Relaxed structures from a DFT study of MoBr2 adsorbed on Mo(110)

They can include metastable forms and reference structures, such as a clean host or a free molecule. Learned potentials proposed many of the starting structures, and made any amorphous part.

A slab (Br2Mo65), relaxed in rev-vdW-DF2 with the first 32 atoms held:
67
Lattice="10.9074 0 0 -3.6358 10.2836 0 0 0 22.5" pbc="T T F"
Mo 0 0 6
Mo 2.727 0 6
Mo 5.454 0 6
Mo 8.181 0 6
Mo -0.909 2.571 6
Mo 1.818 2.571 6
Mo 4.545 2.571 6
Mo 7.272 2.571 6
Mo -1.818 5.142 6
Mo 0.909 5.142 6
Mo 3.636 5.142 6
Mo 6.363 5.142 6
Mo -2.727 7.713 6
Mo 0 7.713 6
Mo 2.727 7.713 6
Mo 5.454 7.713 6
Mo 0.909 1.285 8.226
Mo 3.636 1.285 8.226
Mo 6.363 1.285 8.226
Mo 9.089 1.285 8.226
Mo 0 3.856 8.226
Mo 2.727 3.856 8.226
Mo 5.454 3.856 8.226
Mo 8.181 3.856 8.226
Mo -0.909 6.427 8.226
Mo 1.818 6.427 8.226
Mo 4.545 6.427 8.226
Mo 7.272 6.427 8.226
Mo -1.818 8.998 8.226
Mo 0.909 8.998 8.226
Mo 3.636 8.998 8.226
Mo 6.363 8.998 8.226
Mo 0.934 5.171 10.426
Mo 3.643 5.151 10.45
Mo 7.251 10.267 10.448
Mo 2.729 0.006 10.464
Mo 5.439 0.006 10.459
Mo 9.993 2.55 10.465
Mo 1.813 2.589 10.469
Mo 4.535 2.573 10.476
Mo 7.276 2.563 10.48
Mo -1.81 5.149 10.461
Mo 6.367 5.133 10.46
Mo -2.724 7.708 10.456
Mo -0.001 7.721 10.458
Mo 2.731 7.722 10.472
Mo 5.458 7.707 10.466
Mo 4.526 10.274 10.454
Mo 6.338 1.32 12.631
Mo -0.022 3.931 12.609
Mo 2.706 3.873 12.65
Mo 5.424 3.888 12.593
Mo 1.805 6.418 12.578
Mo 4.545 6.424 12.603
Mo 7.28 6.391 12.613
Mo -0.923 6.467 12.625
Mo -1.809 8.957 12.597
Mo 0.906 9 12.611
Mo 3.638 8.988 12.577
Mo 6.365 8.97 12.603
Mo 0.909 1.226 12.664
Mo 3.686 1.238 12.65
Mo 9.164 1.231 12.691
Mo 8.131 3.897 12.669
Mo -0.367 2.463 14.496
Br 2.311 2.262 14.873
Br 7.954 2.277 14.912

A slab (Br2Mo65), relaxed in rev-vdW-DF2 with the first 32 atoms held:
67
Lattice="10.9074 0 0 -3.6358 10.2836 0 0 0 22.5" pbc="T T F"
Mo 0 0 6
Mo 2.727 0 6
Mo 5.454 0 6
Mo 8.181 0 6
Mo -0.909 2.571 6
Mo 1.818 2.571 6
Mo 4.545 2.571 6
Mo 7.272 2.571 6
Mo -1.818 5.142 6
Mo 0.909 5.142 6
Mo 3.636 5.142 6
Mo 6.363 5.142 6
Mo -2.727 7.713 6
Mo 0 7.713 6
Mo 2.727 7.713 6
Mo 5.454 7.713 6
Mo 0.909 1.285 8.226
Mo 3.636 1.285 8.226
Mo 6.363 1.285 8.226
Mo 9.089 1.285 8.226
Mo 0 3.856 8.226
Mo 2.727 3.856 8.226
Mo 5.454 3.856 8.226
Mo 8.181 3.856 8.226
Mo -0.909 6.427 8.226
Mo 1.818 6.427 8.226
Mo 4.545 6.427 8.226
Mo 7.272 6.427 8.226
Mo -1.818 8.998 8.226
Mo 0.909 8.998 8.226
Mo 3.636 8.998 8.226
Mo 6.363 8.998 8.226
Mo 0.015 0.021 10.432
Mo 3.621 5.12 10.432
Mo 1.818 2.571 10.473
Mo 4.55 2.571 10.466
Mo 7.272 2.571 10.46
Mo 9.994 2.571 10.466
Mo 0.908 5.147 10.466
Mo 6.351 5.144 10.472
Mo 9.085 5.145 10.463
Mo 0 7.713 10.46
Mo 2.733 7.702 10.472
Mo 5.454 7.713 10.46
Mo 8.175 7.723 10.472
Mo -0.908 10.279 10.466
Mo 1.823 10.28 10.463
Mo 4.557 10.281 10.472
Mo 0.905 1.279 12.586
Mo 3.637 1.284 12.604
Mo 6.36 1.29 12.606
Mo 9.09 1.305 12.603
Mo 5.454 3.836 12.603
Mo -0.001 3.857 12.603
Mo 2.731 3.862 12.586
Mo 8.184 3.852 12.605
Mo -0.904 6.426 12.606
Mo 1.799 6.42 12.603
Mo -1.799 9.005 12.603
Mo 0.904 9 12.605
Mo 4.548 6.431 12.653
Mo 7.344 6.376 12.696
Mo 3.563 9.05 12.696
Mo 6.36 8.994 12.652
Mo 5.454 7.713 14.533
Br 7.41 6.328 15.366
Br 3.497 9.095 15.367

A slab (Br2Mo65), relaxed in rev-vdW-DF2 with the first 32 atoms held:
67
Lattice="10.9074 0 0 -3.6358 10.2836 0 0 0 22.5" pbc="T T F"
Mo 0 0 6
Mo 2.727 0 6
Mo 5.454 0 6
Mo 8.181 0 6
Mo -0.909 2.571 6
Mo 1.818 2.571 6
Mo 4.545 2.571 6
Mo 7.272 2.571 6
Mo -1.818 5.142 6
Mo 0.909 5.142 6
Mo 3.636 5.142 6
Mo 6.363 5.142 6
Mo -2.727 7.713 6
Mo 0 7.713 6
Mo 2.727 7.713 6
Mo 5.454 7.713 6
Mo 0.909 1.285 8.226
Mo 3.636 1.285 8.226
Mo 6.363 1.285 8.226
Mo 9.089 1.285 8.226
Mo 0 3.856 8.226
Mo 2.727 3.856 8.226
Mo 5.454 3.856 8.226
Mo 8.181 3.856 8.226
Mo -0.909 6.427 8.226
Mo 1.818 6.427 8.226
Mo 4.545 6.427 8.226
Mo 7.272 6.427 8.226
Mo -1.818 8.998 8.226
Mo 0.909 8.998 8.226
Mo 3.636 8.998 8.226
Mo 6.363 8.998 8.226
Mo 9.978 2.538 10.425
Mo 3.644 5.167 10.449
Mo 2.721 0.009 10.475
Mo 5.443 0.012 10.46
Mo 1.8 2.57 10.469
Mo 4.54 2.567 10.464
Mo 7.263 2.569 10.458
Mo 6.367 5.14 10.457
Mo 9.086 5.132 10.462
Mo 0.927 5.154 10.465
Mo -2.717 7.711 10.461
Mo 0.009 7.711 10.481
Mo 2.73 7.733 10.454
Mo 5.461 7.711 10.466
Mo 4.537 10.277 10.472
Mo 7.265 10.274 10.45
Mo 0.886 1.298 12.649
Mo 6.362 1.288 12.612
Mo 9.094 1.301 12.579
Mo -0.08 3.852 12.611
Mo 5.496 3.862 12.596
Mo 8.139 3.856 12.626
Mo 4.573 6.435 12.604
Mo 7.307 6.432 12.614
Mo -1.855 9.015 12.594
Mo 0.867 9.012 12.632
Mo 3.646 9 12.577
Mo 6.366 9 12.603
Mo 3.696 1.254 12.651
Mo 2.78 3.877 12.664
Mo 1.895 6.376 12.691
Mo -0.962 6.46 12.67
Mo 1.19 4.667 14.497
Br 2.273 2.212 14.872
Br 0.505 7.166 14.915

A slab (Br2Mo65), relaxed in rev-vdW-DF2 with the first 32 atoms held:
67
Lattice="10.9074 0 0 -3.6358 10.2836 0 0 0 22.5" pbc="T T F"
Mo 0 0 6
Mo 2.727 0 6
Mo 5.454 0 6
Mo 8.181 0 6
Mo -0.909 2.571 6
Mo 1.818 2.571 6
Mo 4.545 2.571 6
Mo 7.272 2.571 6
Mo -1.818 5.142 6
Mo 0.909 5.142 6
Mo 3.636 5.142 6
Mo 6.363 5.142 6
Mo -2.727 7.713 6
Mo 0 7.713 6
Mo 2.727 7.713 6
Mo 5.454 7.713 6
Mo 0.909 1.285 8.226
Mo 3.636 1.285 8.226
Mo 6.363 1.285 8.226
Mo 9.089 1.285 8.226
Mo 0 3.856 8.226
Mo 2.727 3.856 8.226
Mo 5.454 3.856 8.226
Mo 8.181 3.856 8.226
Mo -0.909 6.427 8.226
Mo 1.818 6.427 8.226
Mo 4.545 6.427 8.226
Mo 7.272 6.427 8.226
Mo -1.818 8.998 8.226
Mo 0.909 8.998 8.226
Mo 3.636 8.998 8.226
Mo 6.363 8.998 8.226
Mo 1.793 2.541 10.425
Mo 2.748 7.729 10.448
Mo 5.451 0.004 10.457
Mo 8.176 0.006 10.466
Mo 4.537 2.564 10.462
Mo 7.267 2.58 10.46
Mo 9.992 2.562 10.45
Mo -1.808 5.14 10.476
Mo 0.914 5.124 10.469
Mo 6.358 5.149 10.48
Mo 3.642 5.163 10.464
Mo -2.712 7.706 10.46
Mo -0.002 7.707 10.464
Mo 5.472 7.722 10.455
Mo -0.908 10.275 10.458
Mo 7.268 10.274 10.472
Mo 3.649 1.246 12.625
Mo 0.922 1.295 12.579
Mo 6.356 1.32 12.614
Mo 9.09 1.29 12.603
Mo 0.021 3.838 12.649
Mo 2.75 3.782 12.611
Mo 8.209 3.826 12.594
Mo 7.298 6.392 12.632
Mo -1.815 8.997 12.612
Mo 0.9 9.041 12.597
Mo 3.634 9.026 12.604
Mo 6.36 9.008 12.577
Mo 5.503 3.816 12.668
Mo -0.959 6.474 12.651
Mo 1.819 6.485 12.664
Mo 4.469 6.482 12.691
Mo 3.094 5.248 14.497
Br 5.679 5.437 14.914
Br 0.415 5.45 14.872

A slab (Br2Mo65), relaxed in rev-vdW-DF2 with the first 32 atoms held:
67
Lattice="10.9074 0 0 -3.6358 10.2836 0 0 0 22.5" pbc="T T F"
Mo 0 0 6
Mo 2.727 0 6
Mo 5.454 0 6
Mo 8.181 0 6
Mo -0.909 2.571 6
Mo 1.818 2.571 6
Mo 4.545 2.571 6
Mo 7.272 2.571 6
Mo -1.818 5.142 6
Mo 0.909 5.142 6
Mo 3.636 5.142 6
Mo 6.363 5.142 6
Mo -2.727 7.713 6
Mo 0 7.713 6
Mo 2.727 7.713 6
Mo 5.454 7.713 6
Mo 0.909 1.285 8.226
Mo 3.636 1.285 8.226
Mo 6.363 1.285 8.226
Mo 9.089 1.285 8.226
Mo 0 3.856 8.226
Mo 2.727 3.856 8.226
Mo 5.454 3.856 8.226
Mo 8.181 3.856 8.226
Mo -0.909 6.427 8.226
Mo 1.818 6.427 8.226
Mo 4.545 6.427 8.226
Mo 7.272 6.427 8.226
Mo -1.818 8.998 8.226
Mo 0.909 8.998 8.226
Mo 3.636 8.998 8.226
Mo 6.363 8.998 8.226
Mo 2.763 0.03 10.42
Mo 9.074 5.123 10.437
Mo 0.003 0.001 10.462
Mo 5.469 0.002 10.457
Mo -0.907 2.563 10.452
Mo 1.816 2.581 10.459
Mo 4.551 2.587 10.47
Mo 7.271 2.558 10.469
Mo 0.907 5.148 10.466
Mo 6.35 5.132 10.459
Mo 3.632 5.152 10.467
Mo -0.009 7.741 10.466
Mo 2.713 7.723 10.469
Mo 5.461 7.711 10.485
Mo 8.166 7.678 10.463
Mo 4.555 10.271 10.464
Mo 9.108 1.248 12.618
Mo 3.636 1.292 12.562
Mo 6.365 1.281 12.591
Mo 0.882 1.35 12.62
Mo 0.013 3.813 12.619
Mo 2.735 3.86 12.617
Mo 5.455 3.856 12.593
Mo 8.191 3.855 12.58
Mo -0.894 6.352 12.646
Mo 1.825 6.392 12.616
Mo 4.518 6.428 12.585
Mo 3.628 8.988 12.605
Mo -1.814 9.106 12.569
Mo 7.323 6.386 12.674
Mo 0.92 8.971 12.732
Mo 6.293 9.022 12.688
Mo -1.544 7.831 14.506
Br 6.829 7.591 15.037
Br 0.707 8.661 15.386
